Relaxed structures from a DFT study of Ti on W's site beside an adatom of H in free-standing monolayer 2H-WSe2

They can include metastable forms and reference structures, such as a clean host or a free molecule. Learned potentials proposed many of the starting structures, and made any amorphous part.

A slab (HSe72TiW35, charge +2, net moment 1 μB), relaxed in r2SCAN+rVV10:
109
Lattice="19.7951 0 0 -9.8975 17.143 0 0 0 19" pbc="T T F"
Se -0.001 1.942 7.205
Se 3.316 1.913 7.19
Se 6.607 1.904 7.192
Se 9.893 1.906 7.19
Se 13.192 1.905 7.2
Se 16.497 1.908 7.203
Se -1.653 4.791 7.185
Se 1.66 4.771 7.201
Se 4.953 4.768 7.192
Se 8.251 4.763 7.185
Se 11.544 4.759 7.191
Se 14.838 4.764 7.193
Se -3.301 7.621 7.191
Se 0.001 7.626 7.189
Se 3.301 7.626 7.183
Se 6.598 7.613 7.19
Se 9.895 7.616 7.191
Se 13.197 7.618 7.183
Se -4.947 10.472 7.191
Se -1.646 10.477 7.184
Se 1.647 10.473 7.189
Se 4.943 10.466 7.195
Se 8.246 10.47 7.2
Se 11.546 10.466 7.193
Se -6.574 13.315 7.185
Se -3.291 13.329 7.19
Se -0.003 13.331 7.189
Se 3.294 13.33 7.204
Se 6.566 13.3 7.176
Se 9.902 13.33 7.203
Se -8.216 16.17 7.205
Se -4.935 16.194 7.202
Se -1.643 16.187 7.183
Se 1.639 16.19 7.195
Se 4.905 16.178 7.176
Se 8.241 16.186 7.341
W 3.316 0.022 8.867
W 9.89 0.001 8.86
W 16.353 0.012 8.876
Ti 0.156 0.09 8.886
W -1.661 2.915 8.868
W 1.678 2.86 8.867
W 4.959 2.862 8.861
W 8.249 2.865 8.858
W 11.54 2.854 8.86
W 14.848 2.863 8.865
W -0.002 5.727 8.861
W 3.309 5.737 8.859
W 6.606 5.71 8.858
W 9.895 5.712 8.857
W 13.191 5.722 8.858
W 16.489 5.716 8.86
W -1.65 8.58 8.857
W 1.654 8.571 8.858
W 4.946 8.563 8.859
W 8.243 8.565 8.86
W 11.552 8.56 8.857
W 14.842 8.568 8.856
W -3.291 11.422 8.857
W -0.001 11.427 8.858
W 3.292 11.418 8.861
W 6.588 11.419 8.867
W 9.904 11.425 8.865
W 13.196 11.42 8.86
W -8.203 14.245 8.868
W 8.189 14.154 8.875
W -4.937 14.276 8.861
W -1.647 14.288 8.858
W 1.637 14.284 8.862
W 4.953 14.287 8.87
W -3.274 17.138 8.859
W 3.287 17.137 8.868
Se 8.232 16.18 10.373
Se 3.323 1.917 10.54
Se 6.609 1.904 10.526
Se 9.891 1.907 10.528
Se 13.185 1.911 10.529
Se 16.49 1.926 10.535
Se 0.003 1.965 10.544
Se -1.654 4.801 10.54
Se 1.662 4.78 10.523
Se 4.955 4.77 10.526
Se 8.252 4.763 10.53
Se 11.543 4.762 10.525
Se 14.835 4.773 10.528
Se -3.301 7.625 10.523
Se 0 7.63 10.527
Se 3.3 7.626 10.534
Se 6.598 7.611 10.528
Se 9.897 7.614 10.525
Se 13.198 7.619 10.53
Se -4.944 10.47 10.523
Se -1.647 10.477 10.529
Se 1.644 10.472 10.528
Se 4.937 10.459 10.53
Se 8.248 10.461 10.528
Se 11.552 10.459 10.527
Se -6.566 13.309 10.54
Se -3.289 13.326 10.527
Se -0.006 13.329 10.529
Se 3.286 13.325 10.525
Se 9.914 13.315 10.536
Se -8.194 16.162 10.544
Se -4.927 16.191 10.523
Se -1.643 16.186 10.534
Se 1.63 16.188 10.53
Se 6.555 13.288 10.567
Se 4.888 16.173 10.568
H 7.974 16.028 11.824

A slab (HSe72TiW35, charge +2, net moment 1 μB), relaxed in r2SCAN+rVV10:
109
Lattice="19.7951 0 0 -9.8975 17.143 0 0 0 19" pbc="T T F"
Se 6.602 1.905 7.748
Se 9.898 1.904 7.733
Se 13.201 1.905 7.739
Se -1.647 4.788 7.725
Se 1.66 4.77 7.746
Se 4.953 4.758 7.749
Se 8.251 4.761 7.739
Se 11.551 4.76 7.739
Se 14.849 4.758 7.74
Se -3.299 7.622 7.741
Se 0.004 7.62 7.744
Se 3.304 7.621 7.738
Se 6.603 7.617 7.737
Se 9.9 7.617 7.739
Se 13.198 7.62 7.733
Se -4.947 10.476 7.741
Se -1.649 10.48 7.734
Se 1.65 10.476 7.734
Se 4.949 10.471 7.737
Se 8.253 10.474 7.749
Se 11.549 10.474 7.749
Se -3.302 13.335 7.748
Se -0.003 13.331 7.733
Se 3.299 13.329 7.743
Se 6.596 13.321 7.748
Se -1.649 16.189 7.74
Se 1.648 16.189 7.74
Se 4.928 16.175 7.725
Se 0.004 1.915 7.798
Se 3.299 1.901 7.774
Se 16.52 1.891 7.768
Se -6.599 13.331 7.762
Se 9.901 13.335 7.772
Se -8.232 16.182 7.797
Se -4.946 16.192 7.759
Se 8.241 16.182 7.797
W 6.613 0.001 9.418
W 9.898 0.003 9.405
W 13.2 -0.001 9.407
W -1.654 2.938 9.424
W 1.676 2.895 9.437
W 4.959 2.857 9.425
W 8.258 2.857 9.409
W 11.545 2.85 9.404
W 14.853 2.853 9.411
W -3.296 5.712 9.408
W -0.001 5.713 9.414
W 3.306 5.726 9.414
W 6.605 5.717 9.409
W 9.901 5.713 9.405
W 13.202 5.719 9.404
W -1.649 8.582 9.405
W 1.656 8.577 9.406
W 4.953 8.569 9.407
W 8.25 8.565 9.409
W 11.552 8.563 9.409
W 14.843 8.57 9.406
W -6.591 11.415 9.419
W -3.295 11.424 9.409
W 0.001 11.428 9.404
W 3.298 11.42 9.406
W 6.591 11.416 9.413
W 9.902 11.42 9.425
W 8.232 14.246 9.436
W -4.942 14.284 9.425
W -1.643 14.284 9.409
W 1.641 14.279 9.405
W 4.947 14.287 9.413
W 6.529 17.106 9.423
W 3.335 0.006 9.451
W 11.556 14.253 9.452
Ti -9.861 17.122 9.46
Se 3.317 1.925 11.107
Se 6.618 1.908 11.085
Se 9.902 1.903 11.078
Se 13.195 1.906 11.074
Se 16.504 1.9 11.071
Se -0.004 1.984 11.092
Se -1.655 4.807 11.105
Se 1.662 4.797 11.096
Se 4.96 4.772 11.081
Se 8.255 4.763 11.075
Se 11.551 4.76 11.069
Se 14.844 4.762 11.074
Se -3.299 7.624 11.07
Se 0.003 7.629 11.072
Se 3.304 7.629 11.079
Se 6.602 7.617 11.078
Se 9.9 7.612 11.075
Se 13.2 7.616 11.078
Se -4.938 10.465 11.08
Se -1.645 10.478 11.078
Se 1.649 10.477 11.075
Se 4.942 10.467 11.079
Se 8.244 10.462 11.081
Se 11.553 10.458 11.085
Se -6.572 13.297 11.103
Se -3.286 13.326 11.081
Se 0.001 13.328 11.077
Se 3.291 13.326 11.072
Se 6.575 13.306 11.093
Se 9.889 13.307 11.109
Se -4.902 16.186 11.104
Se -1.635 16.187 11.079
Se 1.645 16.188 11.069
Se 4.907 16.173 11.103
Se 8.18 16.157 11.09
Se -8.103 16.108 11.187
H -9.524 16.951 11.275

A slab (HSe72TiW35, charge +2, net moment 3 μB), relaxed in r2SCAN+rVV10:
109
Lattice="19.7951 0 0 -9.8975 17.143 0 0 0 19" pbc="T T F"
Se 3.3 1.904 7.192
Se 6.604 1.907 7.182
Se 9.896 1.905 7.177
Se 13.189 1.906 7.191
Se 16.493 1.913 7.191
Se 0.009 1.957 7.205
Se -1.657 4.794 7.175
Se 1.66 4.798 7.171
Se 4.954 4.764 7.182
Se 8.248 4.761 7.18
Se 11.544 4.762 7.181
Se 14.839 4.766 7.183
Se -3.302 7.626 7.179
Se 0.001 7.629 7.183
Se 3.302 7.626 7.18
Se 6.599 7.617 7.177
Se 9.896 7.615 7.181
Se 13.195 7.617 7.175
Se -4.944 10.469 7.179
Se -1.647 10.477 7.176
Se 1.648 10.478 7.177
Se 4.945 10.466 7.185
Se 8.246 10.468 7.191
Se 11.547 10.466 7.183
Se -6.574 13.31 7.175
Se -3.29 13.328 7.183
Se 0.001 13.33 7.177
Se 3.293 13.329 7.194
Se 6.568 13.301 7.171
Se 9.904 13.326 7.191
Se -8.197 16.171 7.205
Se -4.912 16.18 7.171
Se -1.641 16.188 7.179
Se 1.64 16.191 7.185
Se 4.907 16.18 7.171
Se 8.229 16.179 7.324
W 6.613 0 8.849
W 4.95 2.857 8.85
W 8.253 2.856 8.849
W -3.307 5.725 8.85
W 0.001 5.723 8.85
W 3.307 5.726 8.849
W 6.601 5.719 8.849
W 9.895 5.712 8.848
W 13.192 5.72 8.849
W -1.652 8.58 8.847
W 1.653 8.58 8.849
W 11.55 8.563 8.849
W 14.841 8.568 8.847
W -6.593 11.415 8.85
W -3.293 11.421 8.847
W 0 11.428 8.848
W -1.64 14.283 8.848
W 9.893 0.005 8.85
W 16.362 0.021 8.867
Ti 0.107 0.061 8.859
W -1.664 2.916 8.856
W 1.671 2.924 8.853
W 11.537 2.858 8.851
W 14.843 2.864 8.856
W 4.952 8.564 8.85
W 8.244 8.561 8.851
W 3.293 11.416 8.852
W 6.586 11.419 8.859
W 9.902 11.421 8.856
W -8.204 14.242 8.856
W 8.2 14.157 8.868
W -4.94 14.281 8.85
W 1.637 14.286 8.852
W 4.949 14.285 8.86
W -6.529 17.127 8.854
W 3.285 17.136 8.859
Se 8.221 16.174 10.373
Se 3.303 1.907 10.513
Se 6.605 1.907 10.516
Se 9.894 1.906 10.522
Se 13.183 1.911 10.519
Se 16.488 1.931 10.527
Se 0.012 1.97 10.51
Se -1.657 4.801 10.528
Se 1.661 4.803 10.529
Se 4.955 4.765 10.516
Se 8.248 4.761 10.516
Se 11.543 4.764 10.517
Se 14.836 4.773 10.518
Se -3.302 7.628 10.516
Se 0 7.631 10.514
Se 3.3 7.626 10.519
Se 6.598 7.614 10.523
Se 9.898 7.613 10.517
Se 13.196 7.617 10.52
Se -4.942 10.467 10.516
Se -1.647 10.477 10.519
Se 1.644 10.476 10.522
Se 4.938 10.459 10.522
Se 8.247 10.46 10.519
Se 11.553 10.46 10.518
Se -6.567 13.306 10.528
Se -3.288 13.326 10.514
Se -0.002 13.328 10.521
Se 3.284 13.324 10.515
Se 9.917 13.312 10.528
Se -8.184 16.167 10.51
Se -4.906 16.179 10.53
Se -1.643 16.188 10.518
Se 1.63 16.189 10.522
Se 6.556 13.289 10.554
Se 4.89 16.176 10.554
H 7.995 16.046 11.829

A slab (HSe72TiW35, charge +2, net moment 1 μB), relaxed in r2SCAN+rVV10:
109
Lattice="19.7951 0 0 -9.8975 17.143 0 0 0 19" pbc="T T F"
Se 1.653 4.797 7.74
Se 6.599 7.618 7.749
Se -1.646 10.471 7.75
Se -6.576 13.307 7.741
Se -4.912 16.171 7.731
Se 0.002 1.932 7.799
Se 3.279 1.895 7.779
Se 6.6 1.905 7.753
Se 9.904 1.903 7.755
Se 13.197 1.897 7.778
Se 16.493 1.894 7.816
Se -1.657 4.769 7.771
Se 4.953 4.759 7.754
Se 8.247 4.757 7.755
Se 11.547 4.756 7.757
Se 14.847 4.755 7.772
Se -3.3 7.62 7.752
Se 0.001 7.622 7.758
Se 3.302 7.621 7.758
Se 9.898 7.613 7.755
Se 13.195 7.61 7.752
Se -4.943 10.463 7.752
Se 1.651 10.476 7.751
Se 4.951 10.471 7.765
Se 8.242 10.47 7.764
Se 11.545 10.47 7.754
Se -3.291 13.326 7.754
Se 0.007 13.327 7.753
Se 3.296 13.327 7.773
Se 6.577 13.32 7.774
Se 9.889 13.339 7.788
Se -8.229 16.178 7.808
Se -1.641 16.186 7.755
Se 1.648 16.187 7.764
Se 4.947 16.189 7.819
Se 8.222 16.17 7.828
W 9.896 0 9.426
W 8.252 2.848 9.421
W 1.656 2.945 9.437
W 4.944 2.853 9.422
W 11.543 2.858 9.434
W -3.302 5.733 9.433
W 0.008 5.72 9.43
W 3.305 5.71 9.423
W 6.598 5.719 9.42
W 9.896 5.708 9.422
W 13.191 5.713 9.427
W -1.652 8.572 9.422
W 1.65 8.581 9.422
W 4.956 8.563 9.425
W 8.245 8.56 9.424
W 11.55 8.567 9.421
W 14.844 8.562 9.421
W -6.591 11.415 9.421
W -3.293 11.419 9.418
W 0 11.422 9.422
W 3.293 11.414 9.431
W 6.597 11.421 9.441
W 9.897 11.414 9.43
W -8.188 14.237 9.432
W -4.947 14.281 9.42
W -1.639 14.277 9.42
W 1.64 14.282 9.433
W -6.512 17.1 9.425
W -3.296 17.141 9.419
Ti 19.757 0.027 9.459
W -1.661 2.883 9.457
W 14.829 2.862 9.455
W 8.202 14.232 9.466
W 4.937 14.26 9.458
W 3.269 17.14 9.453
W 6.588 17.139 9.51
Se 3.292 1.895 11.076
Se 6.6 1.904 11.087
Se 9.892 1.903 11.097
Se 13.173 1.909 11.118
Se 0.024 1.952 11.107
Se 16.487 1.985 11.134
Se -1.65 4.798 11.107
Se 1.661 4.809 11.119
Se 4.956 4.759 11.089
Se 8.246 4.757 11.086
Se 11.54 4.765 11.096
Se 14.837 4.785 11.104
Se -3.301 7.633 11.098
Se 0.001 7.63 11.09
Se 3.301 7.62 11.087
Se 6.6 7.613 11.097
Se 9.9 7.611 11.088
Se 13.194 7.617 11.092
Se -4.941 10.465 11.087
Se -1.649 10.473 11.09
Se 1.642 10.471 11.098
Se 4.943 10.458 11.098
Se 8.25 10.456 11.099
Se 11.554 10.463 11.091
Se -6.563 13.301 11.107
Se -3.291 13.324 11.083
Se -0.005 13.322 11.095
Se 3.272 13.307 11.107
Se 6.569 13.293 11.14
Se 9.921 13.307 11.097
Se 4.85 16.144 11.134
Se -8.192 16.17 11.07
Se -4.904 16.168 11.111
Se -1.649 16.184 11.087
Se 1.616 16.181 11.109
Se 8.377 16.098 11.191
H 6.841 16.872 11.269

A slab (HSe72TiW35, net moment 1 μB), relaxed in r2SCAN+rVV10:
109
Lattice="19.7951 0 0 -9.8975 17.143 0 0 0 19" pbc="T T F"
Se 6.6 1.905 7.748
Se 9.897 1.904 7.736
Se 13.2 1.904 7.738
Se -1.647 4.786 7.727
Se 1.657 4.767 7.75
Se 4.95 4.759 7.75
Se 8.25 4.762 7.739
Se 11.55 4.761 7.738
Se 14.85 4.759 7.739
Se -3.299 7.623 7.739
Se 0.003 7.622 7.742
Se 3.302 7.622 7.737
Se 6.601 7.618 7.74
Se 9.899 7.618 7.738
Se 13.197 7.62 7.737
Se -4.948 10.478 7.741
Se -1.651 10.48 7.736
Se 1.649 10.477 7.737
Se 4.947 10.472 7.737
Se 8.251 10.476 7.749
Se 11.549 10.475 7.748
Se -3.305 13.337 7.748
Se -0.005 13.333 7.736
Se 3.297 13.329 7.741
Se -1.651 16.19 7.741
Se 1.646 16.189 7.739
Se 4.928 16.177 7.726
Se 0.004 1.915 7.788
Se 3.301 1.903 7.769
Se 16.516 1.893 7.767
Se -6.605 13.335 7.763
Se 6.598 13.325 7.75
Se 9.901 13.333 7.767
Se -8.236 16.184 7.79
Se -4.952 16.196 7.762
Se 8.241 16.183 7.788
W 3.322 0.013 9.446
W 6.612 0.001 9.416
W 9.897 0 9.403
W -1.649 2.928 9.418
W 1.679 2.883 9.432
W 4.958 2.857 9.422
W 8.254 2.859 9.406
W 11.548 2.853 9.402
W 14.846 2.857 9.407
W -3.297 5.717 9.405
W -0.003 5.719 9.411
W 3.303 5.73 9.411
W 6.604 5.716 9.406
W 9.9 5.713 9.403
W 13.201 5.716 9.402
W -4.949 8.572 9.404
W -1.649 8.579 9.403
W 1.654 8.576 9.404
W 4.949 8.572 9.405
W 8.25 8.567 9.406
W 11.548 8.566 9.406
W -6.592 11.416 9.416
W -3.298 11.427 9.408
W -0.001 11.429 9.403
W 3.298 11.423 9.404
W 6.587 11.418 9.41
W 9.902 11.421 9.421
W 8.243 14.249 9.43
W -4.945 14.284 9.423
W -1.647 14.285 9.407
W 1.643 14.281 9.403
W 4.941 14.286 9.41
W 11.543 14.26 9.446
Ti -9.866 17.125 9.443
W 3.298 17.14 9.404
W 6.538 17.106 9.417
Se 3.318 1.927 11.103
Se 6.615 1.909 11.08
Se 9.902 1.904 11.07
Se 13.195 1.905 11.069
Se 16.502 1.901 11.061
Se -0.003 1.975 11.084
Se -1.655 4.801 11.094
Se 1.659 4.79 11.085
Se 4.956 4.773 11.075
Se 8.254 4.764 11.071
Se 11.551 4.76 11.065
Se 14.846 4.763 11.069
Se -3.299 7.625 11.067
Se 0.002 7.63 11.069
Se 3.302 7.63 11.075
Se 6.6 7.619 11.071
Se 9.899 7.614 11.071
Se 13.199 7.616 11.07
Se -4.94 10.468 11.076
Se -1.647 10.478 11.071
Se 1.648 10.478 11.069
Se 4.941 10.47 11.075
Se 8.242 10.465 11.075
Se 11.552 10.461 11.08
Se -6.58 13.302 11.093
Se -3.29 13.328 11.078
Se 0 13.33 11.071
Se 3.291 13.327 11.069
Se 6.579 13.312 11.083
Se 9.887 13.305 11.104
Se -4.911 16.191 11.094
Se -1.637 16.188 11.075
Se 1.645 16.188 11.066
Se 4.911 16.175 11.093
Se 8.186 16.159 11.083
Se -8.107 16.11 11.186
H -9.518 16.932 11.274

A slab (HSe72TiW35, net moment 1 μB), relaxed in r2SCAN+rVV10:
109
Lattice="19.7951 0 0 -9.8975 17.143 0 0 0 19" pbc="T T F"
Se 0.004 1.934 7.22
Se 3.309 1.905 7.203
Se 6.603 1.904 7.202
Se 9.896 1.904 7.201
Se 13.195 1.904 7.211
Se 16.502 1.909 7.22
Se -1.651 4.791 7.192
Se 1.657 4.774 7.203
Se 4.951 4.764 7.202
Se 8.249 4.761 7.2
Se 11.547 4.76 7.204
Se 14.844 4.764 7.203
Se -3.3 7.624 7.203
Se 0.002 7.626 7.2
Se 3.3 7.624 7.196
Se 6.599 7.616 7.201
Se 9.897 7.616 7.201
Se 13.197 7.619 7.202
Se -4.946 10.475 7.201
Se -1.648 10.479 7.199
Se 1.648 10.476 7.199
Se 4.944 10.468 7.199
Se 8.247 10.471 7.211
Se 11.551 10.468 7.206
Se -6.594 13.327 7.212
Se -3.296 13.331 7.202
Se -0.001 13.332 7.199
Se 3.297 13.329 7.21
Se 6.586 13.313 7.195
Se 9.908 13.317 7.207
Se -8.22 16.177 7.195
Se -4.939 16.19 7.207
Se -1.647 16.187 7.2
Se 1.642 16.19 7.205
Se 4.913 16.177 7.182
Se 8.247 16.192 7.312
Ti 0.143 0.027 8.881
W 3.321 0.009 8.874
W 9.893 0.001 8.868
W 16.373 0 8.877
W -1.646 2.92 8.874
W 1.677 2.877 8.872
W 4.955 2.858 8.868
W 8.251 2.858 8.867
W 11.542 2.854 8.87
W 14.845 2.866 8.874
W -3.301 5.72 8.869
W -0.002 5.725 8.868
W 3.304 5.73 8.866
W 6.601 5.713 8.866
W 9.897 5.713 8.867
W 13.197 5.717 8.868
W -4.949 8.574 8.868
W -1.647 8.578 8.866
W 1.653 8.574 8.866
W 4.947 8.568 8.866
W 8.248 8.563 8.869
W 11.547 8.564 8.869
W -6.59 11.417 8.871
W -3.296 11.426 8.867
W 0 11.429 8.866
W 3.298 11.418 8.868
W 6.581 11.417 8.872
W 9.906 11.419 8.876
W 8.234 14.177 8.881
W -4.939 14.282 8.871
W -1.646 14.284 8.867
W 1.641 14.283 8.869
W 4.949 14.288 8.873
W 11.549 14.266 8.881
W -3.286 17.141 8.868
W 3.292 17.133 8.875
Se 8.246 16.179 10.383
Se 3.314 1.91 10.54
Se 6.605 1.905 10.533
Se 9.894 1.905 10.535
Se 13.19 1.907 10.535
Se 16.499 1.921 10.531
Se 0.008 1.951 10.532
Se -1.651 4.798 10.549
Se 1.66 4.78 10.534
Se 4.952 4.766 10.531
Se 8.248 4.761 10.533
Se 11.545 4.762 10.532
Se 14.842 4.771 10.537
Se -3.299 7.627 10.531
Se 0.003 7.628 10.532
Se 3.3 7.624 10.536
Se 6.597 7.614 10.532
Se 9.897 7.614 10.535
Se 13.198 7.619 10.534
Se -4.942 10.473 10.536
Se -1.647 10.478 10.533
Se 1.647 10.475 10.533
Se 4.939 10.462 10.538
Se 8.245 10.464 10.533
Se 11.555 10.462 10.537
Se -6.585 13.321 10.537
Se -3.293 13.33 10.535
Se -0.003 13.33 10.535
Se 3.291 13.325 10.529
Se -4.931 16.19 10.535
Se -1.647 16.187 10.536
Se 1.634 16.187 10.535
Se 6.573 13.3 10.554
Se 9.917 13.305 10.553
Se -8.2 16.175 10.565
Se 4.901 16.172 10.569
H 7.921 16.011 11.818

A slab (HSe72TiW35, net moment 1 μB), relaxed in r2SCAN+rVV10:
109
Lattice="19.7951 0 0 -9.8975 17.143 0 0 0 19" pbc="T T F"
Se 6.598 1.904 7.748
Se 1.651 4.794 7.738
Se 6.599 7.619 7.75
Se -4.944 10.472 7.746
Se -1.645 10.477 7.748
Se 1.654 10.479 7.75
Se -3.293 13.327 7.749
Se -4.921 16.175 7.734
Se -0.004 1.926 7.798
Se 3.28 1.896 7.779
Se 9.901 1.904 7.753
Se 13.202 1.901 7.771
Se 16.499 1.891 7.812
Se -1.652 4.774 7.763
Se 4.948 4.76 7.75
Se 8.248 4.76 7.751
Se 11.549 4.758 7.754
Se 14.849 4.758 7.768
Se -3.299 7.622 7.75
Se 0 7.626 7.753
Se 3.304 7.626 7.752
Se 9.897 7.617 7.75
Se 13.198 7.616 7.752
Se 4.953 10.478 7.759
Se 8.244 10.474 7.762
Se 11.548 10.474 7.755
Se -6.596 13.325 7.759
Se 0.006 13.332 7.751
Se 3.305 13.332 7.768
Se 6.601 13.334 7.784
Se 9.888 13.33 7.774
Se -8.237 16.183 7.792
Se -1.642 16.188 7.751
Se 1.653 16.189 7.761
Se 4.954 16.191 7.808
Se 8.232 16.183 7.812
W 9.897 0 9.419
W 13.176 0.001 9.444
W -1.66 2.894 9.448
W 1.65 2.937 9.431
W 4.952 2.857 9.416
W 8.247 2.853 9.415
W 11.544 2.857 9.426
W 14.836 2.863 9.446
W -3.297 5.732 9.427
W 0.008 5.726 9.423
W 3.301 5.72 9.417
W 6.596 5.715 9.415
W 9.897 5.712 9.416
W 13.193 5.716 9.421
W -4.946 8.573 9.416
W -1.651 8.577 9.416
W 1.652 8.578 9.416
W 4.953 8.571 9.419
W 8.248 8.564 9.419
W 11.548 8.566 9.416
W -6.585 11.418 9.418
W -3.296 11.423 9.414
W 0.003 11.428 9.416
W 3.297 11.421 9.424
W 6.594 11.42 9.436
W 9.899 11.416 9.428
W -4.936 14.284 9.417
W -1.644 14.28 9.415
W 1.646 14.281 9.426
W 11.552 14.254 9.434
W -6.534 17.1 9.423
W -3.294 17.14 9.414
W 8.249 14.249 9.464
W 4.943 14.269 9.451
W 6.586 17.135 9.497
Ti 9.869 17.136 9.451
Se 0.016 1.947 11.093
Se 3.294 1.898 11.067
Se 6.599 1.903 11.081
Se 9.891 1.905 11.085
Se 13.179 1.912 11.106
Se 16.492 1.973 11.119
Se -1.647 4.8 11.101
Se 1.659 4.805 11.107
Se 4.951 4.761 11.081
Se 8.246 4.76 11.078
Se 11.542 4.766 11.086
Se 14.84 4.784 11.093
Se -3.299 7.634 11.088
Se 0.001 7.633 11.083
Se 3.303 7.625 11.081
Se 6.599 7.613 11.084
Se 9.899 7.614 11.082
Se 13.197 7.621 11.082
Se -4.941 10.472 11.085
Se -1.647 10.478 11.081
Se 1.646 10.474 11.086
Se 4.944 10.465 11.093
Se 8.25 10.459 11.092
Se 11.557 10.464 11.084
Se -6.58 13.317 11.088
Se -3.291 13.325 11.08
Se -0.004 13.327 11.086
Se 3.28 13.312 11.1
Se 6.59 13.306 11.121
Se 9.918 13.293 11.111
Se 4.857 16.149 11.128
Se -8.199 16.177 11.082
Se -4.911 16.173 11.101
Se -1.648 16.187 11.079
Se 1.623 16.183 11.096
Se 8.398 16.107 11.203
H 6.872 16.799 11.266

A slab (HSe72TiW35, charge +1), relaxed in r2SCAN+rVV10:
109
Lattice="19.7951 0 0 -9.8975 17.143 0 0 0 19" pbc="T T F"
Se 6.602 1.903 7.746
Se 9.894 1.902 7.735
Se 13.201 1.904 7.74
Se -1.648 4.793 7.72
Se 4.949 4.758 7.75
Se 8.249 4.762 7.737
Se 11.55 4.758 7.739
Se 14.847 4.756 7.738
Se -3.3 7.621 7.74
Se 0.001 7.622 7.742
Se 3.302 7.623 7.735
Se 6.601 7.615 7.739
Se 9.896 7.615 7.738
Se 13.196 7.62 7.735
Se -4.95 10.476 7.739
Se -1.652 10.482 7.734
Se 1.649 10.475 7.736
Se 4.945 10.469 7.736
Se 11.548 10.471 7.745
Se -3.304 13.334 7.744
Se -0.007 13.331 7.734
Se 3.297 13.329 7.743
Se -1.652 16.189 7.739
Se 1.646 16.187 7.741
Se 4.921 16.172 7.72
Se 0 1.915 7.797
Se 3.302 1.904 7.766
Se 16.523 1.886 7.773
Se 1.658 4.766 7.752
Se 8.251 10.475 7.75
Se -6.606 13.333 7.764
Se 6.597 13.321 7.75
Se 9.897 13.329 7.768
Se -8.239 16.182 7.786
Se -4.956 16.195 7.766
Se 8.238 16.183 7.798
W 3.31 0.018 9.447
W 6.612 0.001 9.416
W 9.895 0 9.404
W 11.544 2.849 9.403
W -1.646 2.947 9.42
W 1.681 2.877 9.433
W 4.961 2.853 9.422
W 8.252 2.86 9.407
W 14.852 2.853 9.408
W -3.298 5.71 9.405
W -0.007 5.717 9.411
W 3.303 5.733 9.411
W 6.603 5.713 9.407
W 9.9 5.711 9.403
W 13.2 5.717 9.403
W -1.65 8.583 9.403
W 1.653 8.573 9.404
W 4.95 8.569 9.405
W 8.248 8.565 9.407
W 11.546 8.563 9.407
W 14.844 8.57 9.404
W -3.3 11.425 9.407
W -0.001 11.428 9.403
W 3.297 11.421 9.405
W 6.583 11.414 9.412
W 9.906 11.417 9.422
W 13.2 11.413 9.415
W 8.24 14.243 9.434
W -4.941 14.278 9.422
W -1.649 14.285 9.407
W 1.638 14.278 9.404
W 4.944 14.288 9.412
W 11.54 14.263 9.447
W 3.302 17.141 9.406
W 6.519 17.092 9.42
Ti -9.854 17.116 9.457
Se 3.32 1.929 11.108
Se 6.617 1.906 11.083
Se 9.899 1.903 11.073
Se 13.195 1.905 11.071
Se 16.509 1.895 11.06
Se -0.008 1.978 11.085
Se -1.656 4.81 11.103
Se 1.659 4.791 11.085
Se 4.955 4.771 11.076
Se 8.253 4.764 11.073
Se 11.55 4.758 11.066
Se 14.843 4.761 11.071
Se -3.3 7.623 11.066
Se 0 7.63 11.07
Se 3.301 7.631 11.078
Se 6.6 7.616 11.073
Se 9.897 7.611 11.073
Se 13.198 7.616 11.072
Se -4.942 10.466 11.077
Se -1.648 10.479 11.073
Se 1.647 10.476 11.071
Se 4.938 10.466 11.078
Se 8.242 10.463 11.076
Se 11.554 10.456 11.083
Se -6.581 13.3 11.092
Se -3.289 13.325 11.08
Se -0.004 13.328 11.074
Se 3.289 13.326 11.07
Se 6.576 13.306 11.088
Se 9.886 13.301 11.106
Se -4.915 16.189 11.091
Se -1.639 16.187 11.077
Se 1.644 16.186 11.067
Se 4.902 16.169 11.104
Se 8.176 16.155 11.087
Se -8.111 16.108 11.187
H -9.548 16.908 11.28
